Relaxed structures: Pd(111) on YTaO4(−111) (M′-fergusonite structure)

The metal film is strained to fit the substrate, and the learned potential PET-MAD placed it. DFT then relaxed the substrate's upper half and the film's two nearest planes, with the rest of the film rigid.

The substrate's slab alone (24 O, 6 Ta and 6 Y atoms), relaxed in r2SCAN+rVV10:
36
Lattice="6.9272 0 0 3.3222 6.6696 0 0 0 28.2074" pbc="T T F"
O 5.484 6.025 5.5
O 4.481 2.156 5.817
O 9.308 6.428 5.918
O 7.283 2.596 6.27
Y 2.456 1.751 6.638
O 2.725 4.014 6.606
Ta 4.143 5.379 6.612
Y 7.542 4.918 6.705
Ta 5.84 1.455 6.784
O 5.454 4.443 7.593
O 0.782 0.295 7.666
O 4.092 0.344 7.735
O 5.765 1.886 8.756
O 2.425 2.093 8.893
O 7.867 4.472 8.924
O 3.652 4.917 9.601
Ta 4.082 0.858 9.661
Y 5.743 4.022 9.783
Y 0.618 0.554 9.878
Ta 2.275 3.72 10.025
O 6.051 6.323 10.116
O 5.428 0.114 10.74
O 3.928 2.483 10.773
O 7.522 2.693 10.913
O 2.27 4.237 11.939
O 5.572 4.272 12
O 0.898 0.139 12.072
Ta 7.441 3.12 12.888
Y 3.904 2.825 13.032
Ta 5.536 5.868 13.042
Y 9.066 6.333 12.963
O 3.634 0.563 13.063
O 6.001 1.981 13.407
O 7.298 4.819 13.746
O 1.877 2.423 13.852
O 4.201 5.227 14.162

The strained film alone (28 Pd atoms), relaxed in r2SCAN+rVV10:
28
Lattice="6.9272 0 0 3.3222 6.6696 0 0 0 28.2074" pbc="T T F"
Pd 2.127 0.246 16.19
Pd 4.581 1.198 16.19
Pd 7.035 2.151 16.19
Pd 2.562 3.104 16.19
Pd 5.015 4.057 16.19
Pd 7.469 5.01 16.19
Pd 2.996 5.962 16.19
Pd 6.197 0.773 18.444
Pd 1.723 1.726 18.444
Pd 4.177 2.678 18.444
Pd 6.631 3.631 18.444
Pd 9.085 4.584 18.444
Pd 4.611 5.537 18.444
Pd 7.065 6.49 18.444
Pd 0.87 0.371 20.666
Pd 3.324 1.324 20.666
Pd 5.778 2.277 20.666
Pd 8.232 3.229 20.666
Pd 3.758 4.182 20.666
Pd 6.212 5.135 20.666
Pd 8.666 6.088 20.666
Pd 2.362 0.053 22.913
Pd 4.815 1.006 22.913
Pd 7.269 1.959 22.913
Pd 2.796 2.912 22.913
Pd 5.249 3.865 22.913
Pd 7.703 4.817 22.913
Pd 3.23 5.77 22.913
